Relaxed structures from a DFT study of XeF2 adsorbed on bare cubic TaN(100), distorted

They can include metastable forms and reference structures, such as a clean host or a free molecule. Learned potentials proposed many of the starting structures, and made any amorphous part.

A slab (F2N48Ta48Xe), relaxed in r2SCAN+rVV10 with the first 32 atoms held:
99
Lattice="12.4087 0 0 0 12.4087 0 0 0 26" pbc="T T F"
N 0 0 5
N 3.102 0 5
N 6.204 0 5
N 9.306 0 5
Ta 1.551 1.551 5
Ta 4.653 1.551 5
Ta 7.755 1.551 5
Ta 10.858 1.551 5
N 0 3.102 5
N 3.102 3.102 5
N 6.204 3.102 5
N 9.306 3.102 5
Ta 1.551 4.653 5
Ta 4.653 4.653 5
Ta 7.755 4.653 5
Ta 10.858 4.653 5
N 0 6.204 5
N 3.102 6.204 5
N 6.204 6.204 5
N 9.306 6.204 5
Ta 1.551 7.755 5
Ta 4.653 7.755 5
Ta 7.755 7.755 5
Ta 10.858 7.755 5
N 0 9.306 5
N 3.102 9.306 5
N 6.204 9.306 5
N 9.306 9.306 5
Ta 1.551 10.858 5
Ta 4.653 10.858 5
Ta 7.755 10.858 5
Ta 10.858 10.858 5
N 4.596 1.362 7.104
N 10.851 1.376 7.128
N 1.569 1.743 7.1
N 7.763 1.713 7.146
Ta 3.299 3.105 7.137
Ta 9.458 3.104 7.115
N 1.562 4.444 7.113
N 7.746 4.465 7.102
N 4.65 4.841 7.099
N 10.865 4.808 7.143
Ta 2.9 6.177 7.143
Ta 9.164 6.177 7.122
N 4.639 7.529 7.106
N 10.856 7.584 7.121
N 1.602 7.923 7.101
Ta 9.453 9.305 7.11
N 1.612 10.659 7.106
N 7.753 10.682 7.135
N 4.606 11.026 7.099
Ta 2.891 12.405 7.149
Ta 9.156 12.399 7.113
Ta 6.29 0 7.227
Ta 6.053 3.091 7.203
Ta 0.147 6.186 7.196
N 7.779 7.904 7.15
Ta 3.32 9.277 7.152
Ta 6.069 9.275 7.206
Ta 12.327 9.313 7.219
N 10.847 11.029 7.155
Ta 0.142 12.403 7.206
Ta 12.274 3.117 7.282
Ta 6.352 6.206 7.289
Ta 7.618 1.437 9.245
Ta 1.485 1.528 9.199
Ta 4.769 1.47 9.217
Ta 10.945 1.658 9.219
Ta 1.447 4.644 9.209
Ta 4.716 4.631 9.189
Ta 7.679 4.775 9.23
Ta 4.74 7.776 9.201
Ta 1.44 7.855 9.211
Ta 10.988 7.888 9.225
Ta 1.442 10.774 9.225
Ta 4.761 10.96 9.218
Ta 7.632 10.985 9.236
N 9.284 3.087 9.318
N 9.343 6.218 9.304
N 9.327 9.327 9.331
Ta 10.995 10.754 9.251
N 9.299 0.006 9.354
N 3.141 3.087 9.375
Ta 10.955 4.563 9.415
N 3.059 6.209 9.354
Ta 7.677 7.677 9.416
N 3.139 9.32 9.393
N 3.069 12.394 9.402
N 6.228 3.091 9.528
N 12.399 6.235 9.496
N 6.219 9.344 9.513
N 12.374 12.405 9.566
N 0.11 3.045 9.696
N 6.082 6.186 9.654
N 6.179 -0.001 9.93
N 0.028 9.312 9.928
F 10.831 4.596 11.328
F 7.831 7.738 11.324
Xe 7.762 4.626 12.417

A slab (F2N48Ta48Xe), relaxed in r2SCAN+rVV10 with the first 32 atoms held:
99
Lattice="12.4087 0 0 0 12.4087 0 0 0 26" pbc="T T F"
N 0 0 5
N 3.102 0 5
N 6.204 0 5
N 9.306 0 5
Ta 1.551 1.551 5
Ta 4.653 1.551 5
Ta 7.755 1.551 5
Ta 10.858 1.551 5
N 0 3.102 5
N 3.102 3.102 5
N 6.204 3.102 5
N 9.306 3.102 5
Ta 1.551 4.653 5
Ta 4.653 4.653 5
Ta 7.755 4.653 5
Ta 10.858 4.653 5
N 0 6.204 5
N 3.102 6.204 5
N 6.204 6.204 5
N 9.306 6.204 5
Ta 1.551 7.755 5
Ta 4.653 7.755 5
Ta 7.755 7.755 5
Ta 10.858 7.755 5
N 0 9.306 5
N 3.102 9.306 5
N 6.204 9.306 5
N 9.306 9.306 5
Ta 1.551 10.858 5
Ta 4.653 10.858 5
Ta 7.755 10.858 5
Ta 10.858 10.858 5
N 4.633 1.347 7.101
N 1.606 1.735 7.109
N 7.758 1.71 7.129
Ta 3.321 3.095 7.145
Ta 9.453 3.096 7.116
N 1.61 4.476 7.097
N 7.76 4.466 7.141
N 4.604 4.844 7.101
N 10.848 4.816 7.132
Ta 9.153 6.187 7.109
N 4.623 7.563 7.089
N 10.834 7.587 7.133
N 7.766 7.92 7.127
N 1.559 7.957 7.116
Ta 3.304 9.302 7.147
Ta 9.442 9.334 7.12
N 1.572 10.661 7.098
N 4.622 11.047 7.117
N 10.868 11.037 7.106
Ta 2.896 12.4 7.142
Ta 9.162 12.403 7.11
Ta 0.152 0.004 7.207
N 10.855 1.383 7.152
Ta 6.057 3.099 7.208
Ta 12.329 3.098 7.227
Ta 0.155 6.212 7.182
Ta 2.876 6.231 7.155
Ta 6.296 6.195 7.23
Ta 6.055 9.318 7.207
N 7.751 10.7 7.152
Ta 12.31 9.292 7.271
Ta 6.326 12.383 7.289
Ta 7.671 1.428 9.227
Ta 1.43 1.642 9.227
Ta 4.728 1.55 9.203
Ta 10.975 4.532 9.229
Ta 1.431 4.57 9.217
Ta 4.771 4.707 9.215
Ta 7.642 4.739 9.237
Ta 7.646 7.616 9.226
Ta 4.766 7.68 9.216
Ta 10.985 7.852 9.225
Ta 10.924 10.776 9.206
Ta 1.46 10.878 9.202
Ta 4.771 10.884 9.215
N 9.34 0.01 9.328
Ta 10.998 1.666 9.251
N 3.091 6.174 9.33
N 9.3 6.188 9.347
N 3.144 9.314 9.33
N 9.315 9.287 9.341
N 3.065 0.013 9.365
N 3.134 3.111 9.387
N 9.315 3.091 9.357
Ta 1.474 7.808 9.396
Ta 7.667 10.939 9.438
N 12.355 6.184 9.499
N 6.244 9.284 9.488
N 12.376 0.015 9.566
N 6.25 3.087 9.565
N 6.107 0.048 9.739
N 0.012 9.376 9.712
N 0.018 3.114 9.938
N 6.189 6.176 9.861
F 1.613 7.714 11.307
F 7.841 10.9 11.342
Xe 4.636 8.153 12.525

A slab (F2N48Ta48Xe), relaxed in r2SCAN+rVV10 with the first 32 atoms held:
99
Lattice="12.4087 0 0 0 12.4087 0 0 0 26" pbc="T T F"
N 0 0 5
N 3.102 0 5
N 6.204 0 5
N 9.306 0 5
Ta 1.551 1.551 5
Ta 4.653 1.551 5
Ta 7.755 1.551 5
Ta 10.858 1.551 5
N 0 3.102 5
N 3.102 3.102 5
N 6.204 3.102 5
N 9.306 3.102 5
Ta 1.551 4.653 5
Ta 4.653 4.653 5
Ta 7.755 4.653 5
Ta 10.858 4.653 5
N 0 6.204 5
N 3.102 6.204 5
N 6.204 6.204 5
N 9.306 6.204 5
Ta 1.551 7.755 5
Ta 4.653 7.755 5
Ta 7.755 7.755 5
Ta 10.858 7.755 5
N 0 9.306 5
N 3.102 9.306 5
N 6.204 9.306 5
N 9.306 9.306 5
Ta 1.551 10.858 5
Ta 4.653 10.858 5
Ta 7.755 10.858 5
Ta 10.858 10.858 5
Ta 9.16 0.006 7.122
N 4.639 1.359 7.108
N 10.86 1.392 7.14
N 1.602 1.742 7.109
N 7.767 1.729 7.125
Ta 3.306 3.112 7.131
Ta 9.464 3.109 7.114
N 1.605 4.487 7.109
N 7.756 4.477 7.127
N 10.86 4.831 7.142
N 4.637 4.858 7.107
Ta 2.905 6.22 7.149
Ta 9.16 6.192 7.12
N 4.649 7.573 7.125
N 10.836 7.591 7.147
N 7.771 7.932 7.116
N 1.607 7.951 7.1
Ta 9.463 9.331 7.11
N 1.605 10.68 7.099
N 7.771 10.706 7.135
N 10.862 11.042 7.131
N 4.636 11.073 7.086
Ta 0.154 0.008 7.192
Ta 2.895 0.009 7.153
Ta 6.064 3.105 7.228
Ta 12.336 3.109 7.23
Ta 0.148 6.214 7.192
Ta 3.333 9.313 7.151
Ta 6.059 9.329 7.202
Ta 12.332 9.308 7.221
Ta 6.313 6.221 7.269
Ta 6.343 12.394 7.284
Ta 7.677 1.458 9.215
Ta 1.439 1.642 9.225
Ta 4.733 1.582 9.204
Ta 10.992 1.673 9.24
Ta 1.439 4.572 9.225
Ta 4.749 4.619 9.209
Ta 10.991 4.553 9.241
Ta 7.692 4.703 9.222
Ta 7.657 7.63 9.214
Ta 1.434 7.838 9.215
Ta 10.995 7.871 9.242
Ta 1.428 10.793 9.213
Ta 4.756 10.823 9.219
Ta 10.989 10.753 9.229
N 3.071 0.008 9.318
N 9.352 0.019 9.321
N 3.067 6.193 9.312
N 3.11 9.313 9.346
N 9.337 9.298 9.33
N 3.136 3.103 9.426
N 9.322 3.106 9.374
N 9.319 6.197 9.363
Ta 4.729 7.691 9.392
Ta 7.698 10.948 9.402
N 12.388 0.017 9.54
N 12.389 6.205 9.544
N 6.279 9.275 9.47
N 6.113 0.041 9.641
N 6.264 3.089 9.62
N 6.196 6.128 9.691
N 0.022 3.112 9.934
N 0.03 9.314 9.911
F 4.561 7.739 11.303
F 7.842 10.928 11.315
Xe 4.569 10.814 12.379

A slab (F2N48Ta48Xe), relaxed in rev-vdW-DF2 with the first 32 atoms held:
99
Lattice="12.4534 0 0 0 12.4534 0 0 0 26.0936" pbc="T T F"
N 0 0 5.018
N 3.113 0 5.018
N 6.226 0 5.018
N 9.339 0 5.018
Ta 1.557 1.557 5.018
Ta 4.67 1.557 5.018
Ta 7.783 1.557 5.018
Ta 10.897 1.557 5.018
N 0 3.113 5.018
N 3.113 3.113 5.018
N 6.226 3.113 5.018
N 9.339 3.113 5.018
Ta 1.557 4.67 5.018
Ta 4.67 4.67 5.018
Ta 7.783 4.67 5.018
Ta 10.897 4.67 5.018
N 0 6.226 5.018
N 3.113 6.226 5.018
N 6.226 6.226 5.018
N 9.339 6.226 5.018
Ta 1.557 7.783 5.018
Ta 4.67 7.783 5.018
Ta 7.783 7.783 5.018
Ta 10.897 7.783 5.018
N 0 9.339 5.018
N 3.113 9.339 5.018
N 6.226 9.339 5.018
N 9.339 9.339 5.018
Ta 1.557 10.897 5.018
Ta 4.67 10.897 5.018
Ta 7.783 10.897 5.018
Ta 10.897 10.897 5.018
N 10.875 1.383 7.148
N 7.818 1.74 7.145
N 7.804 4.492 7.149
N 10.876 4.857 7.149
N 7.788 7.976 7.134
N 7.785 10.722 7.14
N 4.664 11.085 7.121
N 10.878 11.079 7.143
Ta 2.959 0.005 7.16
N 4.657 1.392 7.157
N 1.563 1.731 7.167
Ta 3.256 3.121 7.156
Ta 9.526 3.119 7.179
Ta 12.33 3.118 7.237
N 1.568 4.514 7.17
N 4.668 4.841 7.162
Ta 2.976 6.24 7.161
Ta 9.162 6.228 7.173
N 4.673 7.628 7.153
N 10.863 7.614 7.154
N 1.57 7.962 7.154
Ta 3.274 9.343 7.171
Ta 12.322 9.338 7.235
Ta 9.507 9.355 7.169
N 1.565 10.729 7.159
Ta 6.373 12.45 7.239
Ta 9.151 12.445 7.173
Ta 0.105 0.003 7.257
Ta 6.122 3.115 7.257
Ta 0.1 6.235 7.255
Ta 6.35 6.244 7.253
Ta 6.092 9.357 7.274
Ta 7.727 7.705 9.244
Ta 1.46 1.497 9.272
Ta 4.755 1.643 9.261
Ta 7.7 1.576 9.253
Ta 10.981 1.556 9.261
Ta 4.762 4.578 9.27
Ta 7.713 4.63 9.262
Ta 1.452 4.741 9.276
Ta 10.97 4.691 9.264
Ta 1.462 7.708 9.262
Ta 10.991 7.77 9.265
Ta 4.743 10.813 9.261
Ta 10.99 10.914 9.252
Ta 1.452 10.981 9.264
N 3.104 0.011 9.398
N 9.345 0.033 9.394
N 3.104 3.114 9.418
N 9.371 3.113 9.446
N 3.097 6.202 9.397
Ta 4.716 7.813 9.428
N 3.075 9.344 9.376
N 9.383 9.329 9.386
Ta 7.737 10.902 9.417
N 6.174 0.024 9.544
N 9.323 6.21 9.456
N 0.025 3.125 9.64
N 6.212 6.182 9.588
N 0.028 9.341 9.62
N 6.3 9.301 9.558
N 12.413 0.015 9.764
N 6.264 3.106 9.773
N 12.415 6.226 9.776
F 7.862 10.949 11.346
F 4.579 7.795 11.355
Xe 4.617 10.893 12.412

A slab (F2N48Ta48Xe), relaxed in vdW-DF2 with the first 32 atoms held:
99
Lattice="12.7711 0 0 0 12.7711 0 0 0 26.7592" pbc="T T F"
N 0 0 5.146
N 3.193 0 5.146
N 6.385 0 5.146
N 9.578 0 5.146
Ta 1.596 1.596 5.146
Ta 4.789 1.596 5.146
Ta 7.981 1.596 5.146
Ta 11.175 1.596 5.146
N 0 3.193 5.146
N 3.193 3.193 5.146
N 6.385 3.193 5.146
N 9.578 3.193 5.146
Ta 1.596 4.789 5.146
Ta 4.789 4.789 5.146
Ta 7.981 4.789 5.146
Ta 11.175 4.789 5.146
N 0 6.385 5.146
N 3.193 6.385 5.146
N 6.385 6.385 5.146
N 9.578 6.385 5.146
Ta 1.596 7.981 5.146
Ta 4.789 7.981 5.146
Ta 7.981 7.981 5.146
Ta 11.175 7.981 5.146
N 0 9.578 5.146
N 3.193 9.578 5.146
N 6.385 9.578 5.146
N 9.578 9.578 5.146
Ta 1.596 11.175 5.146
Ta 4.789 11.175 5.146
Ta 7.981 11.175 5.146
Ta 11.175 11.175 5.146
N 4.741 1.383 7.31
N 8.034 1.679 7.336
N 1.659 1.803 7.324
Ta 9.647 3.336 7.329
N 1.654 4.631 7.341
N 7.877 4.641 7.338
N 4.748 4.95 7.33
Ta 9.522 6.241 7.338
N 8.024 8.066 7.33
N 1.665 8.186 7.315
Ta 9.618 9.748 7.33
N 1.654 11.01 7.326
N 4.752 11.343 7.336
Ta 9.526 12.633 7.335
Ta 0.197 0.035 7.407
Ta 2.958 0.017 7.375
N 11.137 1.512 7.362
Ta 3.437 3.176 7.37
Ta 6.202 3.154 7.41
N 11.278 4.943 7.403
Ta 0.193 6.418 7.407
Ta 2.973 6.404 7.366
N 4.762 7.772 7.352
N 11.118 7.905 7.353
Ta 6.197 9.547 7.372
Ta 3.455 9.551 7.366
N 7.87 11.071 7.358
N 11.285 11.319 7.384
Ta 12.733 3.21 7.519
Ta 6.419 6.387 7.534
Ta 12.741 9.586 7.509
Ta 6.449 12.749 7.551
Ta 7.857 1.427 9.544
Ta 4.928 1.501 9.548
Ta 11.323 1.753 9.544
Ta 1.434 8.103 9.541
Ta 11.304 8.142 9.532
Ta 1.464 11.064 9.544
N 9.585 0.018 9.583
Ta 1.447 1.728 9.552
N 3.205 3.195 9.591
N 9.623 3.206 9.601
Ta 11.344 4.65 9.586
Ta 1.468 4.681 9.554
Ta 4.957 4.906 9.56
Ta 7.88 4.908 9.56
N 3.182 6.369 9.574
N 9.55 6.403 9.598
Ta 7.805 7.809 9.551
N 3.198 9.573 9.551
N 9.616 9.604 9.578
Ta 11.343 11.04 9.568
Ta 4.973 11.283 9.553
N 3.205 12.763 9.579
N 6.422 9.554 9.69
N 12.749 0.017 9.785
N 6.436 3.178 9.774
N 12.733 6.403 9.786
Ta 4.879 7.842 9.765
Ta 7.914 11.289 9.785
N 6.319 0.085 10.269
N 0.032 3.199 10.309
N 6.465 6.29 10.314
N 0.028 9.582 10.291
F 4.651 7.992 11.697
F 8.104 11.141 11.716
Xe 4.571 11.081 13.185
